Relaxed point defects in AgCd2AlTe4 (I-42m)

Each is one defect in a periodic cell, named by the atoms that it adds and removes. Nearby atoms may have rearranged, and its site needn't be the most stable one. Unless it was free, the lattice is the bulk crystal's, which may come from another functional.

Sb in place of one Te atom (Ag12Al12Cd24SbTe47, charge +1), relaxed in r2SCAN+rVV10:
96
Lattice="-9.6457 -9.6457 -6.2629 9.6457 -9.6457 -6.2629 6.4305 -6.4305 12.5257" pbc="T T T"
Te -1.632 -17.603 -11.006
Cd 0.064 -16.055 -9.289
Te -1.593 -14.375 -7.765
Sb 1.526 -17.767 -7.673
Te 4.92 -14.378 -7.739
Ag 3.231 -16.076 -6.328
Al -0.038 -12.856 -6.319
Ag 3.205 -9.654 -6.257
Al -6.442 -12.837 -6.238
Al 6.46 -12.837 -6.246
Ag 9.641 -9.645 -6.241
Te 4.83 -17.815 -4.87
Te 1.492 -14.473 -4.876
Te 7.975 -14.409 -4.786
Te -1.538 -11.338 -4.803
Te 4.892 -11.324 -4.787
Te -4.885 -7.988 -4.797
Te 1.538 -7.966 -4.791
Te -7.957 -11.272 -4.744
Cd 6.39 -16.097 -3.182
Cd -3.199 -12.914 -3.166
Cd 3.203 -12.905 -3.184
Cd 3.178 -19.346 -3.12
Cd -0.043 -16.125 -3.134
Cd 9.661 -12.855 -3.122
Cd 0.002 -9.654 -3.15
Cd 6.435 -9.641 -3.116
Cd -3.208 -6.447 -3.15
Cd 3.198 -6.421 -3.115
Cd -6.406 -9.579 -3.016
Te 4.761 -20.978 -1.459
Te 1.671 -17.628 -1.482
Te 8.079 -17.626 -1.502
Te -1.668 -14.552 -1.469
Te 4.735 -14.563 -1.501
Te -4.735 -11.251 -1.49
Te 1.667 -11.227 -1.509
Te 8.118 -11.181 -1.459
Te -1.674 -8.122 -1.48
Te 4.737 -8.116 -1.471
Te 1.665 -4.739 -1.443
Al -3.204 -9.701 -0.054
Al 3.229 -22.513 0.029
Ag 6.433 -19.299 -0.001
Al 3.198 -16.089 -0.003
Al 9.629 -16.086 -0.014
Ag -0.01 -12.861 0.002
Ag 6.416 -12.884 -0.03
Ag 12.844 -12.873 0.004
Al 3.205 -9.68 -0.026
Ag -0.004 -6.442 -0.004
Ag 6.43 -6.436 -0.02
Al 9.642 -9.658 0.073
Te 4.744 -11.212 1.447
Te 1.673 -8.132 1.447
Te 4.74 -4.772 1.45
Te 8.098 -20.973 1.456
Te 4.743 -17.627 1.457
Te 11.173 -17.623 1.463
Te 1.667 -14.544 1.46
Te 8.093 -14.546 1.456
Te 11.163 -11.252 1.509
Te -1.691 -11.195 1.48
Te 8.048 -8.127 1.49
Cd 3.154 -19.266 3.105
Cd 9.628 -19.3 3.113
Cd -0.014 -16.075 3.125
Cd 6.413 -16.082 3.119
Cd 12.859 -16.079 3.119
Cd -3.221 -12.885 3.14
Cd 3.209 -12.877 3.124
Cd 0.005 -9.659 3.123
Cd 6.388 -9.671 3.144
Cd 3.211 -6.452 3.114
Cd 9.626 -12.909 3.173
Te 7.965 -17.752 4.78
Te 1.518 -17.74 4.803
Te -1.542 -14.406 4.803
Te 4.888 -14.407 4.79
Te 11.345 -14.426 4.821
Te 1.538 -11.331 4.785
Te 7.949 -11.337 4.789
Te 4.872 -7.978 4.798
Te 1.537 -4.914 4.786
Ag 9.626 -9.654 6.24
Ag 3.217 -16.081 6.256
Al 0.008 -12.869 6.264
Al 6.42 -12.871 6.266
Ag 3.204 -9.66 6.262
Al 6.425 -6.446 6.254
Te 4.89 -11.317 7.736
Te 11.296 -11.331 7.719
Te 7.969 -7.976 7.723
Te 4.891 -4.897 7.724
Cd 6.441 -9.648 9.395
Te 4.771 -8.09 11.059

Sb in place of one Te atom (Ag12Al12Cd24SbTe47, atomic moments summing to 0.5 μB), relaxed in r2SCAN+rVV10:
96
Lattice="-9.6457 -9.6457 -6.2629 9.6457 -9.6457 -6.2629 6.4305 -6.4305 12.5257" pbc="T T T"
Ag 0.003 -19.282 -12.494
Te -1.645 -17.591 -11.01
Cd 0.065 -16.059 -9.304
Te -1.579 -14.37 -7.76
Te 4.918 -14.376 -7.751
Sb 1.54 -17.752 -7.698
Ag -3.21 -16.077 -6.278
Ag 3.24 -16.06 -6.301
Al -0.034 -12.852 -6.305
Al 6.452 -12.847 -6.254
Ag 3.212 -9.655 -6.26
Al 0.008 -19.285 -6.213
Al -6.444 -12.839 -6.239
Te 4.858 -17.803 -4.843
Te 1.501 -14.435 -4.846
Te 7.972 -14.401 -4.785
Te -1.535 -11.322 -4.799
Te 4.895 -11.327 -4.789
Te -4.887 -7.982 -4.802
Te 1.538 -7.971 -4.788
Te -7.951 -11.285 -4.747
Cd 6.402 -16.098 -3.171
Cd -3.199 -12.896 -3.163
Cd 3.198 -12.888 -3.173
Cd -3.216 -6.449 -3.151
Cd 3.186 -19.334 -3.131
Cd -0.03 -16.112 -3.136
Cd 9.652 -12.844 -3.128
Cd -0.001 -9.65 -3.135
Cd 6.444 -9.643 -3.127
Cd 3.207 -6.425 -3.12
Cd -6.413 -9.583 -3.03
Te 4.752 -20.976 -1.468
Te 1.676 -17.622 -1.48
Te 8.094 -17.617 -1.496
Te -1.676 -14.553 -1.47
Te 4.735 -14.556 -1.501
Te -4.727 -11.234 -1.489
Te 1.676 -11.203 -1.491
Te 8.12 -11.173 -1.459
Te -1.679 -8.115 -1.474
Te 4.747 -8.114 -1.474
Te 1.673 -4.741 -1.453
Al 3.228 -22.515 0.023
Ag 6.429 -19.291 -0.013
Al 3.207 -16.082 -0.006
Al 9.636 -16.08 -0.014
Ag -0.004 -12.863 -0.008
Ag 6.42 -12.874 -0.03
Ag 12.855 -12.861 -0.002
Al -3.204 -9.693 -0.036
Al 3.214 -9.66 -0.012
Ag -0.004 -6.434 -0.003
Te 8.1 -20.962 1.456
Te 4.749 -17.619 1.458
Te 11.173 -17.616 1.466
Te 1.67 -14.542 1.464
Te 8.096 -14.544 1.458
Te -1.679 -11.195 1.478
Te 4.746 -11.206 1.459
Te 11.161 -11.237 1.501
Te 1.672 -8.123 1.459
Te 8.056 -8.127 1.493
Te 4.743 -4.766 1.455
Cd 3.178 -19.267 3.109
Cd 9.635 -19.304 3.112
Cd -0.013 -16.072 3.13
Cd 6.424 -16.083 3.121
Cd 12.859 -16.082 3.13
Cd -3.219 -12.873 3.137
Cd 3.207 -12.868 3.13
Cd 0 -9.655 3.126
Cd 6.396 -9.664 3.146
Cd 3.208 -6.436 3.125
Cd 9.632 -12.898 3.159
Te 7.971 -17.757 4.781
Te 1.52 -17.746 4.794
Te -1.54 -14.4 4.8
Te 4.894 -14.403 4.786
Te 11.339 -14.415 4.815
Te 1.533 -11.33 4.786
Te 7.953 -11.336 4.792
Te 4.871 -7.972 4.8
Te 1.535 -4.898 4.788
Ag 3.215 -16.079 6.251
Al 0.002 -12.863 6.271
Al 6.423 -12.868 6.268
Ag 3.203 -9.656 6.265
Ag 9.632 -9.65 6.251
Al 6.422 -6.441 6.264
Te 4.891 -11.322 7.738
Te 11.306 -11.327 7.725
Te 7.964 -7.976 7.734
Te 4.888 -4.896 7.733
Cd 6.427 -9.646 9.405
Te 4.768 -8.089 11.068

Cr in place of one Al atom (Ag6Al5Cd12CrTe24, charge +3, atomic moments summing to 3.3 μB), relaxed in r2SCAN+rVV10:
48
Lattice="3.2152 -9.6457 -6.2629 3.2152 9.6457 -6.2629 9.6457 -3.2152 6.2629" pbc="T T T"
Cd 6.435 -3.213 -9.379
Te 7.985 -4.88 -7.7
Te 4.919 -1.525 -7.659
Te 11.324 -1.549 -7.736
Te 7.948 1.535 -7.695
Te 4.866 4.872 -7.718
Ag 3.24 -9.644 -6.251
Al 6.407 -6.426 -6.279
Al 6.415 6.428 -6.277
Ag 3.207 -3.217 -6.248
Ag 9.697 -3.23 -6.248
Cr 6.445 0.013 -6.227
Te 7.958 -7.988 -4.818
Te 4.88 -4.89 -4.788
Te 11.347 -4.895 -4.771
Te 7.967 -1.56 -4.819
Te 14.417 -1.553 -4.787
Te 4.87 1.546 -4.821
Te 11.319 1.537 -4.813
Te 7.952 4.87 -4.799
Te 4.885 7.972 -4.776
Cd 9.642 -6.456 -3.166
Cd 9.674 -0.023 -3.155
Cd 6.432 -9.639 -3.122
Cd 3.206 -6.419 -3.137
Cd 6.419 -3.221 -3.13
Cd 12.89 -3.22 -3.114
Cd 3.204 -0.009 -3.137
Cd 6.406 3.214 -3.123
Cd 12.847 3.195 -3.131
Te 11.204 -8.093 -1.481
Te 8.088 -4.787 -1.503
Te 11.197 -1.68 -1.458
Te 1.655 1.662 -1.481
Te 8.111 1.651 -1.478
Te 11.209 4.784 -1.47
Te 4.762 -1.666 -1.45
Al 9.667 -9.65 -0.014
Ag 6.437 -6.415 0.008
Al 9.644 -3.257 -0.038
Ag 6.443 0.011 0.002
Ag 12.825 0.019 0.013
Al 9.65 3.224 -0.037
Te 8.103 -1.691 1.434
Te 11.176 -4.769 1.475
Te 11.184 1.692 1.484
Cd 6.413 -3.223 3.106
Cd 9.629 -0.01 3.101

Cr in place of one Al atom (Ag6Al5Cd12CrTe24, charge +1, atomic moments summing to 1.9 μB), relaxed in r2SCAN+rVV10:
48
Lattice="3.2152 -9.6457 -6.2629 3.2152 9.6457 -6.2629 9.6457 -3.2152 6.2629" pbc="T T T"
Cd 6.442 -3.223 -9.398
Te 7.972 -4.894 -7.719
Te 4.936 -1.517 -7.678
Te 11.328 -1.548 -7.725
Te 7.94 1.515 -7.711
Te 4.886 4.885 -7.731
Al 6.436 -6.454 -6.267
Ag 3.219 -3.224 -6.262
Ag 9.668 -3.234 -6.258
Cr 6.441 0.017 -6.224
Te 7.971 -7.978 -4.784
Te 4.899 -4.904 -4.806
Te 11.34 -4.908 -4.777
Te 14.406 -1.554 -4.784
Te 7.961 -1.547 -4.807
Te 4.885 1.537 -4.805
Te 11.319 1.536 -4.815
Te 7.96 4.887 -4.811
Te 4.89 7.979 -4.788
Cd 6.45 -9.655 -3.127
Cd 3.204 -6.411 -3.146
Cd 9.648 -6.44 -3.132
Cd 6.412 -3.224 -3.126
Cd 12.865 -3.225 -3.117
Cd 3.178 -0.014 -3.139
Cd 9.678 -0.004 -3.136
Cd 6.438 3.227 -3.129
Cd 12.849 3.207 -3.133
Cd 9.642 6.414 -3.14
Te 11.194 -8.111 -1.475
Te 8.1 -4.757 -1.49
Te 4.747 -1.664 -1.481
Te 11.188 -1.693 -1.455
Te 1.673 1.673 -1.484
Te 8.108 1.661 -1.483
Te 11.189 4.756 -1.474
Al 9.661 -9.651 0.002
Ag 6.43 -6.426 -0.015
Al 3.209 -3.205 -0.006
Al 9.621 -3.217 0.007
Ag 0.004 0.005 -0.008
Ag 6.423 0.005 -0.009
Ag 12.847 0.013 0.003
Al 9.651 3.209 -0.025
Te 11.173 -4.768 1.45
Te 8.089 -1.677 1.468
Te 11.179 1.681 1.481
Cd 9.636 -0.011 3.123

Cr in place of one Al atom (Ag6Al5Cd12CrTe24, charge -1, atomic moments summing to 3.3 μB), relaxed in r2SCAN+rVV10:
48
Lattice="3.2152 -9.6457 -6.2629 3.2152 9.6457 -6.2629 9.6457 -3.2152 6.2629" pbc="T T T"
Cd 6.35 -3.208 -9.439
Te 4.831 -1.605 -7.777
Te 11.31 -1.544 -7.754
Te 8.076 1.553 -7.764
Te 7.933 -4.834 -7.731
Te 4.924 4.856 -7.734
Al 6.423 -6.393 -6.266
Cr 6.399 0.026 -6.294
Al 12.842 -0.023 -6.259
Al 6.44 6.409 -6.25
Ag 9.593 -3.157 -6.235
Ag 16.042 -3.235 -6.199
Ag 3.297 3.163 -6.219
Te 8.006 -7.959 -4.873
Te 4.892 -4.856 -4.798
Te 11.288 -4.898 -4.847
Te 7.959 -1.492 -4.753
Te 14.376 -1.526 -4.755
Te 11.33 1.532 -4.784
Te 7.972 4.864 -4.782
Te 4.91 7.946 -4.783
Te 4.885 1.515 -4.668
Cd 6.46 -9.593 -3.182
Cd 9.631 -6.43 -3.158
Cd 3.302 -6.465 -3.126
Cd 12.848 -3.288 -3.145
Cd 6.461 -3.186 -3.134
Cd 3.166 0.049 -3.076
Cd 9.674 -0.048 -3.119
Cd 6.374 3.241 -3.094
Cd 12.882 3.186 -3.115
Cd 9.642 6.415 -3.131
Te 11.142 -8.13 -1.488
Te 8.139 -4.737 -1.475
Te 4.73 -1.692 -1.47
Te 8.129 1.686 -1.507
Te 11.195 4.74 -1.466
Te 11.233 -1.693 -1.449
Te 1.619 1.695 -1.406
Ag 6.468 -0.025 -0.067
Ag 6.466 -6.416 -0.025
Ag 12.818 -6.449 -0.049
Al 9.681 -3.219 0.009
Al 9.639 3.201 -0.012
Te 11.174 1.627 1.421
Te 11.192 -4.764 1.497
Te 8.111 -1.694 1.466
Cd 9.639 -0.001 3.131

Cr in place of one Al atom (Ag6Al5Cd12CrTe24, charge -3, atomic moments summing to 3.3 μB), relaxed in r2SCAN+rVV10:
48
Lattice="3.2152 -9.6457 -6.2629 3.2152 9.6457 -6.2629 9.6457 -3.2152 6.2629" pbc="T T T"
Ag 6.393 -0.025 -12.451
Cd 6.335 -3.187 -9.424
Te 4.822 -1.599 -7.778
Te 8.016 1.584 -7.763
Te 7.918 -4.846 -7.747
Te 11.294 -1.53 -7.749
Te 4.922 4.867 -7.735
Al 6.413 -6.387 -6.264
Cr 6.418 -0.016 -6.291
Ag 9.645 3.204 -6.27
Ag 9.619 -3.204 -6.248
Al 12.826 -0.015 -6.242
Ag 3.254 3.204 -6.221
Al 6.441 6.417 -6.246
Te 8.009 -7.957 -4.876
Te 11.311 -4.909 -4.859
Te 4.904 -4.809 -4.817
Te 8.01 -1.572 -4.76
Te 14.383 -1.508 -4.754
Te 11.306 1.528 -4.752
Te 7.961 4.863 -4.765
Te 4.922 7.958 -4.766
Te 4.863 1.561 -4.749
Cd 9.644 -6.418 -3.161
Cd 6.437 -9.537 -3.141
Cd 3.328 -6.421 -3.144
Cd 12.873 -3.295 -3.145
Cd 6.531 -3.197 -3.116
Cd 9.657 -0.11 -3.121
Cd 3.239 0.093 -3.096
Cd 6.336 3.205 -3.117
Cd 12.883 3.195 -3.115
Cd 9.635 6.432 -3.125
Te 11.126 -8.142 -1.484
Te 4.739 -1.712 -1.486
Te 8.119 1.67 -1.528
Te 11.184 4.74 -1.466
Te 8.145 -4.781 -1.425
Te 11.247 -1.711 -1.446
Te 1.628 1.678 -1.404
Ag 12.793 -6.431 -0.075
Ag 6.465 -0.037 -0.062
Al 9.698 -3.231 0.013
Al 9.627 3.188 -0.031
Te 11.158 1.651 1.417
Te 11.214 -4.751 1.52
Te 8.121 -1.696 1.464
Cd 9.648 0.005 3.139

Cr in place of one Al atom (Ag6Al5Cd12CrTe24, charge -2, atomic moments summing to 3.8 μB), relaxed in r2SCAN+rVV10:
48
Lattice="3.2152 -9.6457 -6.2629 3.2152 9.6457 -6.2629 9.6457 -3.2152 6.2629" pbc="T T T"
Cd 6.326 -3.193 -9.414
Te 4.827 -1.581 -7.78
Te 11.302 -1.539 -7.766
Te 8.024 1.58 -7.77
Te 7.93 -4.828 -7.733
Te 4.923 4.87 -7.739
Al 6.419 -6.374 -6.266
Cr 6.417 -0.001 -6.282
Al 12.828 -0.024 -6.26
Al 6.44 6.42 -6.252
Ag 9.62 -3.181 -6.234
Ag 16.037 -3.24 -6.19
Ag 3.274 3.209 -6.21
Te 8.003 -7.954 -4.88
Te 11.297 -4.913 -4.854
Te 4.904 -4.817 -4.812
Te 14.369 -1.512 -4.758
Te 11.312 1.512 -4.767
Te 7.958 4.863 -4.774
Te 4.915 7.947 -4.767
Te 8.005 -1.564 -4.748
Te 4.862 1.562 -4.727
Cd 6.429 -9.548 -3.153
Cd 9.631 -6.422 -3.163
Cd 3.322 -6.437 -3.147
Cd 12.856 -3.298 -3.142
Cd 6.53 -3.202 -3.12
Cd 9.661 -0.119 -3.117
Cd 3.224 0.094 -3.095
Cd 6.331 3.213 -3.109
Cd 12.879 3.182 -3.125
Cd 9.633 6.415 -3.135
Te 11.135 -8.135 -1.488
Te 4.742 -1.706 -1.486
Te 8.13 1.677 -1.534
Te 11.187 4.736 -1.468
Te 8.156 -4.773 -1.421
Te 11.257 -1.699 -1.427
Te 1.624 1.689 -1.396
Ag 12.813 -6.428 -0.077
Ag 6.469 -0.028 -0.077
Ag 6.435 -6.443 -0.02
Al 9.708 -3.228 0.018
Al 9.624 3.187 -0.02
Te 11.153 1.642 1.426
Te 11.212 -4.757 1.523
Te 8.118 -1.701 1.464
Cd 9.644 -0.006 3.138

Cr in place of one Al atom (Ag6Al5Cd12CrTe24, atomic moments summing to 2.6 μB), relaxed in r2SCAN+rVV10:
48
Lattice="3.2152 -9.6457 -6.2629 3.2152 9.6457 -6.2629 9.6457 -3.2152 6.2629" pbc="T T T"
Ag 6.435 0 -12.513
Cd 6.402 -3.223 -9.386
Cd 9.633 0.031 -9.351
Cd 6.457 3.195 -9.358
Te 7.961 -4.902 -7.733
Te 4.795 -1.648 -7.698
Te 11.309 -1.555 -7.716
Te 4.908 4.899 -7.722
Te 8.052 1.622 -7.648
Cr 6.415 -0.023 -6.391
Al 6.426 -6.447 -6.268
Ag 9.618 -3.215 -6.246
Al 12.853 -0.034 -6.235
Ag 3.245 3.213 -6.244
Te 7.961 -7.986 -4.797
Te 4.89 -4.916 -4.79
Te 11.31 -4.91 -4.805
Te 14.403 -1.559 -4.751
Te 7.944 -1.499 -4.823
Te 4.941 1.518 -4.828
Te 11.338 1.546 -4.789
Te 7.975 4.908 -4.789
Te 4.89 7.976 -4.757
Cd 6.431 -3.194 -3.164
Cd 3.226 0.02 -3.171
Cd 9.654 -0.017 -3.157
Cd 9.638 -6.448 -3.14
Cd 12.849 -3.264 -3.113
Cd 6.423 3.215 -3.148
Cd 12.868 3.214 -3.114
Te 11.144 -8.161 -1.483
Te 8.142 -4.706 -1.512
Te 4.744 -1.672 -1.487
Te 11.209 -1.663 -1.468
Te 1.675 1.662 -1.484
Te 8.111 1.668 -1.491
Te 11.187 4.758 -1.462
Ag 12.783 -6.522 0.017
Ag 6.52 -6.341 0.005
Al 3.218 -3.194 0.015
Al 9.663 -3.195 -0.003
Ag 6.424 -0.001 -0.027
Al 9.642 3.205 -0.02
Te 11.176 -4.758 1.466
Te 8.102 -1.676 1.459
Te 11.18 1.664 1.458
Cd 6.433 -3.209 3.136
Cd 9.644 -0.01 3.125

As in place of one Te atom (Ag6Al6AsCd12Te23, charge +1, atomic moments summing to 1.3 μB), relaxed in r2SCAN+rVV10:
48
Lattice="3.2152 -9.6457 -6.2629 3.2152 9.6457 -6.2629 9.6457 -3.2152 6.2629" pbc="T T T"
Ag 6.434 -0.002 -12.501
Cd 6.434 -3.204 -9.42
Cd 9.539 0.138 -9.238
Cd 6.573 3.098 -9.245
Te 11.315 -1.548 -7.759
Te 4.891 4.881 -7.775
Te 7.987 -4.874 -7.739
Te 4.923 -1.529 -7.72
As 7.966 1.531 -7.643
Ag 9.562 3.121 -6.398
Al 6.448 -6.434 -6.287
Ag 9.661 -3.198 -6.253
Al 6.516 0.081 -6.349
Ag 3.244 3.236 -6.255
Ag 3.255 -3.218 -6.244
Te 11.278 1.512 -4.858
Te 7.944 4.85 -4.873
Te 7.932 -7.989 -4.759
Te 4.884 -4.943 -4.773
Te 11.318 -4.896 -4.784
Te 7.961 -1.541 -4.805
Te 4.907 1.532 -4.82
Te 4.934 8.002 -4.753
Te 14.432 -1.519 -4.738
Cd 6.419 -3.221 -3.157
Cd 3.228 0.008 -3.16
Cd 9.636 -6.442 -3.137
Cd 12.874 -3.228 -3.13
Cd 9.623 -0.023 -3.14
Cd 6.414 3.203 -3.147
Te 11.204 -8.094 -1.457
Te 8.093 -4.761 -1.45
Te 4.761 -1.664 -1.485
Te 11.203 -1.661 -1.469
Te 1.682 1.661 -1.476
Te 8.092 1.67 -1.474
Te 11.185 4.763 -1.47
Al 9.672 -9.678 -0.025
Al 3.191 -3.191 -0.043
Al 9.651 -3.196 -0.012
Ag 6.407 0.016 0.011
Al 9.64 3.211 -0.013
Te 11.187 -4.756 1.455
Te 8.1 -1.669 1.464
Te 11.183 1.676 1.464
Cd 9.619 -6.434 3.086
Cd 6.415 -3.243 3.076
Cd 9.653 -0.002 3.132

As in place of one Te atom (Ag12Al12AsCd24Te47, charge -1), relaxed in r2SCAN+rVV10:
96
Lattice="-9.6457 -9.6457 -6.2629 9.6457 -9.6457 -6.2629 6.4305 -6.4305 12.5257" pbc="T T T"
Te -1.654 -17.588 -11.028
Cd 0.145 -16.275 -9.222
Te -1.495 -14.416 -7.771
As 1.544 -17.752 -7.661
Te 4.861 -14.427 -7.694
Al 0.12 -19.175 -6.384
Ag 3.091 -16.198 -6.353
Ag -3.178 -16.068 -6.273
Al -0.006 -12.88 -6.264
Al 6.418 -12.873 -6.269
Al -6.433 -12.846 -6.238
Ag -3.238 -9.636 -6.242
Ag 9.646 -9.65 -6.231
Te 1.528 -20.803 -4.817
Te -1.509 -17.764 -4.82
Te 4.887 -17.732 -4.81
Te -4.881 -14.405 -4.799
Te 1.559 -14.404 -4.808
Te 7.966 -14.394 -4.784
Te -7.941 -11.304 -4.763
Te -1.535 -11.32 -4.797
Te 4.902 -11.319 -4.786
Te 1.541 -7.968 -4.792
Te -4.945 -8.017 -4.749
Cd 3.214 -19.298 -3.169
Cd -0.005 -16.078 -3.165
Cd 6.426 -16.086 -3.138
Cd 3.214 -12.867 -3.145
Cd -3.227 -12.842 -3.127
Cd 9.644 -12.827 -3.135
Cd -0.009 -9.644 -3.128
Cd 6.472 -9.648 -3.131
Cd -3.27 -6.443 -3.134
Cd 3.223 -6.43 -3.126
Cd -6.628 -9.51 -2.955
Te 4.746 -20.962 -1.475
Te 1.681 -17.611 -1.487
Te 8.108 -17.616 -1.462
Te -1.679 -14.543 -1.48
Te 4.759 -14.533 -1.469
Te 1.681 -11.183 -1.472
Te 8.139 -11.158 -1.456
Te -4.766 -11.148 -1.51
Te -1.687 -8.102 -1.468
Te 4.767 -8.109 -1.469
Te 1.688 -4.746 -1.465
Al 3.237 -22.517 0.014
Ag 0.005 -19.29 -0.008
Ag 6.441 -19.314 0.015
Al -3.216 -16.072 0
Al 3.218 -16.08 -0.007
Al 9.654 -16.076 0
Ag -0.004 -12.861 -0.004
Ag -6.422 -12.824 -0.014
Ag 6.45 -12.843 -0.013
Al -3.237 -9.652 -0.004
Al 3.221 -9.642 -0.001
Ag -0.002 -6.423 0
Te 1.683 -20.967 1.47
Te 8.064 -21.02 1.51
Te 4.756 -17.616 1.468
Te 11.176 -17.625 1.482
Te 1.68 -14.538 1.469
Te 8.111 -14.536 1.471
Te -1.679 -11.182 1.471
Te 4.757 -11.183 1.474
Te 1.677 -8.107 1.474
Cd 3.238 -19.306 3.147
Cd 9.632 -19.337 3.129
Cd -0.002 -16.074 3.141
Cd 6.432 -16.077 3.133
Cd 12.862 -16.077 3.131
Cd -3.217 -12.861 3.137
Cd 3.212 -12.854 3.138
Cd 9.666 -12.836 3.112
Cd -0.002 -9.651 3.138
Cd 6.464 -9.625 3.102
Cd 3.22 -6.421 3.134
Te 1.542 -17.762 4.791
Te 7.968 -17.761 4.792
Te -1.54 -14.398 4.805
Te 4.885 -14.403 4.799
Te 11.327 -14.389 4.79
Te 1.525 -11.334 4.803
Te 7.962 -11.326 4.789
Te 4.903 -7.974 4.786
Te 1.539 -4.882 4.792
Ag 9.653 -16.079 6.258
Al -0.004 -12.868 6.308
Al 6.425 -12.858 6.267
Ag 3.213 -9.648 6.259
Te 4.878 -11.332 7.746
Te 7.967 -7.972 7.736
Te 4.886 -4.885 7.727
Cd 6.422 -9.648 9.403
Te 4.751 -8.106 11.064

As in place of one Te atom (Ag12Al12AsCd24Te47, atomic moments summing to 0.6 μB), relaxed in r2SCAN+rVV10:
96
Lattice="-9.6457 -9.6457 -6.2629 9.6457 -9.6457 -6.2629 6.4305 -6.4305 12.5257" pbc="T T T"
Te -1.624 -17.593 -11.004
Cd 0.134 -16.186 -9.212
Te -1.533 -14.403 -7.782
As 1.499 -17.799 -7.683
Te 4.885 -14.407 -7.72
Ag 3.113 -16.188 -6.448
Al 0.091 -19.207 -6.31
Ag -3.196 -16.071 -6.286
Al -0.026 -12.862 -6.306
Al 6.438 -12.858 -6.256
Ag -3.233 -9.633 -6.252
Al -6.431 -12.827 -6.234
Ag 9.648 -9.647 -6.239
Te 4.841 -17.769 -4.878
Te 1.531 -14.453 -4.883
Te 7.972 -14.405 -4.789
Te -1.532 -11.324 -4.808
Te 4.896 -11.321 -4.793
Te -4.928 -8.003 -4.754
Te 1.546 -7.964 -4.795
Te -7.945 -11.274 -4.739
Cd -0.014 -16.094 -3.154
Cd 6.399 -16.104 -3.18
Cd -3.208 -12.876 -3.161
Cd 3.2 -12.899 -3.189
Cd 3.207 -19.317 -3.148
Cd 9.654 -12.843 -3.138
Cd 0.002 -9.648 -3.144
Cd 6.457 -9.65 -3.132
Cd -3.23 -6.444 -3.145
Cd 3.217 -6.424 -3.123
Cd -6.535 -9.519 -2.942
Te 4.764 -20.967 -1.474
Te 1.685 -17.613 -1.489
Te 8.09 -17.624 -1.491
Te -1.673 -14.544 -1.481
Te 4.752 -14.545 -1.502
Te -4.751 -11.192 -1.515
Te 1.683 -11.205 -1.504
Te 8.155 -11.147 -1.466
Te -1.675 -8.111 -1.476
Te 4.76 -8.115 -1.478
Te 1.686 -4.731 -1.452
Al 3.25 -22.512 0.025
Ag 6.449 -19.313 0.011
Al 3.218 -16.076 -0.01
Al 9.64 -16.077 -0.019
Ag 0.001 -12.859 -0.012
Ag 6.445 -12.854 -0.04
Ag -6.424 -12.847 -0.017
Al -3.214 -9.681 -0.038
Al 3.223 -9.662 -0.021
Ag 0.006 -6.43 -0.006
Te 8.108 -8.114 1.446
Te 8.079 -21.012 1.505
Te 4.762 -17.614 1.454
Te 11.172 -17.621 1.462
Te 1.679 -14.536 1.461
Te 8.11 -14.53 1.456
Te -1.679 -11.186 1.47
Te 4.761 -11.197 1.455
Te 11.183 -11.187 1.457
Te 1.68 -8.126 1.456
Te 4.753 -4.766 1.451
Cd 3.204 -19.278 3.111
Cd 9.631 -19.312 3.113
Cd -0.003 -16.071 3.126
Cd 6.427 -16.066 3.119
Cd 12.862 -16.08 3.123
Cd -3.213 -12.872 3.131
Cd 3.215 -12.858 3.127
Cd 9.66 -12.858 3.128
Cd 0.006 -9.659 3.129
Cd 6.44 -9.644 3.107
Cd 3.217 -6.436 3.121
Te 7.969 -17.751 4.778
Te 1.538 -17.747 4.788
Te -1.537 -14.402 4.799
Te 4.885 -14.402 4.793
Te 11.347 -14.398 4.803
Te 1.532 -11.337 4.798
Te 7.959 -11.33 4.782
Te 4.896 -7.978 4.779
Te 1.542 -4.895 4.783
Ag 9.645 -9.648 6.243
Ag 9.651 -16.078 6.254
Al 0 -12.87 6.291
Al 6.426 -12.862 6.262
Ag 3.213 -9.65 6.254
Al 6.431 -6.439 6.253
Te 4.887 -11.322 7.738
Te 11.319 -11.325 7.722
Te 7.971 -7.975 7.728
Te 4.892 -4.894 7.72
Cd 6.433 -9.646 9.399
Te 4.759 -8.101 11.061

Li in place of one Al atom (Ag6Al5Cd12LiTe24), loosely relaxed in r2SCAN+rVV10:
48
Lattice="3.2152 -9.6457 -6.2629 3.2152 9.6457 -6.2629 9.6457 -3.2152 6.2629" pbc="T T T"
Cd 6.297 -3.116 -9.398
Te 7.893 -4.904 -7.867
Te 11.252 -1.466 -7.76
Te 8.147 1.728 -7.805
Te 4.725 -1.641 -7.734
Te 4.974 4.833 -7.748
Li 6.522 -0.023 -6.928
Ag 9.903 -3.547 -6.668
Ag 3.241 -9.615 -6.253
Al 6.451 -6.406 -6.281
Al 12.822 -0.023 -6.227
Al 6.371 6.368 -6.136
Te 8.032 -7.953 -4.899
Te 4.926 -4.791 -4.902
Te 11.31 -4.877 -4.769
Te 14.426 -1.498 -4.791
Te 11.313 1.548 -4.762
Te 7.967 4.831 -4.731
Te 4.872 7.977 -4.74
Te 7.454 -1.037 -4.555
Te 5.417 0.992 -4.595
Cd 6.412 -9.497 -3.205
Cd 3.381 -6.418 -3.219
Cd 9.614 -6.445 -3.154
Cd 12.961 -3.253 -3.166
Cd 6.356 -3.222 -3.057
Cd 9.639 0.051 -3.063
Cd 6.478 3.141 -3.052
Cd 12.869 3.186 -3.064
Cd 9.594 6.41 -3.059
Cd 3.263 -0.077 -3.045
Te 11.097 -8.156 -1.488
Te 8.17 -4.689 -1.504
Te 11.189 -1.74 -1.521
Te 1.712 1.675 -1.488
Te 11.199 4.762 -1.423
Te 4.707 -1.761 -1.322
Te 8.159 1.693 -1.347
Ag 12.56 0.284 -0.36
Ag 12.691 -6.464 -0.035
Ag 6.538 -6.33 0.004
Al 9.671 -3.203 0.043
Ag 6.482 -0.077 -0.005
Al 9.674 3.249 0.075
Te 11.176 -4.752 1.53
Te 8.092 -1.731 1.521
Te 11.15 1.645 1.516
Cd 9.604 -0.036 3.169
